Relaxed structures: Fm-3m ScAs(100) on R-3c CaCO3(10-14)

8 cells of ScAs(100) on 3 of CaCO3(10-14), with [011] along [20-2-1]; the film is strained by +4.0% and −2.9% in the plane and +0.0% along its normal. The learned potential PET-MAD placed the film on the substrate, for up to three pairs of terminations. DFT then relaxed up to 6 Å on each side of the interface, with the rest of the substrate held and the rest of the film rigid, and the same atoms of each slab alone.

The strained slab of Fm-3m ScAs(100) alone (40 As and 40 Sc atoms), relaxed in r2SCAN+rVV10:
80
Lattice="0 8.0444 0 -15.0193 0 0 0 0 25.6" pbc="T T F"
As -11.882 0.402 7.272
As -8.127 0.402 7.272
As -4.372 0.402 7.274
As -0.619 0.403 7.274
As -11.882 4.424 7.272
As -8.127 4.424 7.272
As -4.372 4.424 7.274
As -0.618 4.424 7.274
Sc -13.764 2.416 7.457
Sc -10.009 2.416 7.456
Sc -6.254 2.415 7.457
Sc -2.5 2.419 7.457
Sc -13.764 6.439 7.457
Sc -10.008 6.436 7.456
Sc -6.253 6.439 7.457
Sc -2.499 6.441 7.458
Sc -11.884 0.4 10.062
Sc -8.13 0.401 10.063
Sc -4.376 0.401 10.064
Sc -0.62 0.401 10.064
As -13.761 2.413 10.09
As -10.007 2.412 10.09
As -6.253 2.413 10.09
As -2.497 2.413 10.09
Sc -11.884 4.422 10.063
Sc -8.131 4.423 10.062
Sc -4.375 4.423 10.063
Sc -0.62 4.423 10.063
As -13.761 6.435 10.091
As -10.007 6.434 10.09
As -6.253 6.435 10.09
As -2.497 6.436 10.091
As -11.883 0.401 12.8
As -8.128 0.401 12.8
As -4.373 0.401 12.8
As -0.618 0.401 12.8
Sc -13.76 2.412 12.8
Sc -10.005 2.412 12.8
Sc -6.251 2.412 12.8
Sc -2.496 2.412 12.8
As -11.883 4.423 12.8
As -8.128 4.423 12.8
As -4.373 4.423 12.8
As -0.618 4.423 12.8
Sc -13.76 6.435 12.8
Sc -10.005 6.435 12.8
Sc -6.251 6.435 12.8
Sc -2.496 6.435 12.8
Sc -11.882 0.403 15.535
Sc -8.127 0.403 15.535
Sc -4.373 0.403 15.535
Sc -0.618 0.403 15.535
As -13.761 2.414 15.511
As -10.006 2.414 15.511
As -6.251 2.414 15.511
As -2.497 2.414 15.511
Sc -11.882 4.425 15.535
Sc -8.127 4.425 15.535
Sc -4.373 4.425 15.535
Sc -0.618 4.425 15.535
As -13.761 6.436 15.511
As -10.006 6.436 15.511
As -6.251 6.436 15.511
As -2.497 6.436 15.511
Sc -13.762 2.418 18.144
Sc -10.007 2.418 18.144
Sc -6.253 2.418 18.144
Sc -2.498 2.418 18.144
Sc -13.762 6.44 18.144
Sc -10.007 6.44 18.144
Sc -6.253 6.44 18.144
Sc -2.498 6.44 18.144
As -11.881 0.403 18.328
As -8.126 0.403 18.328
As -4.371 0.403 18.328
As -0.616 0.403 18.328
As -11.881 4.426 18.328
As -8.126 4.426 18.328
As -4.371 4.426 18.328
As -0.616 4.426 18.328
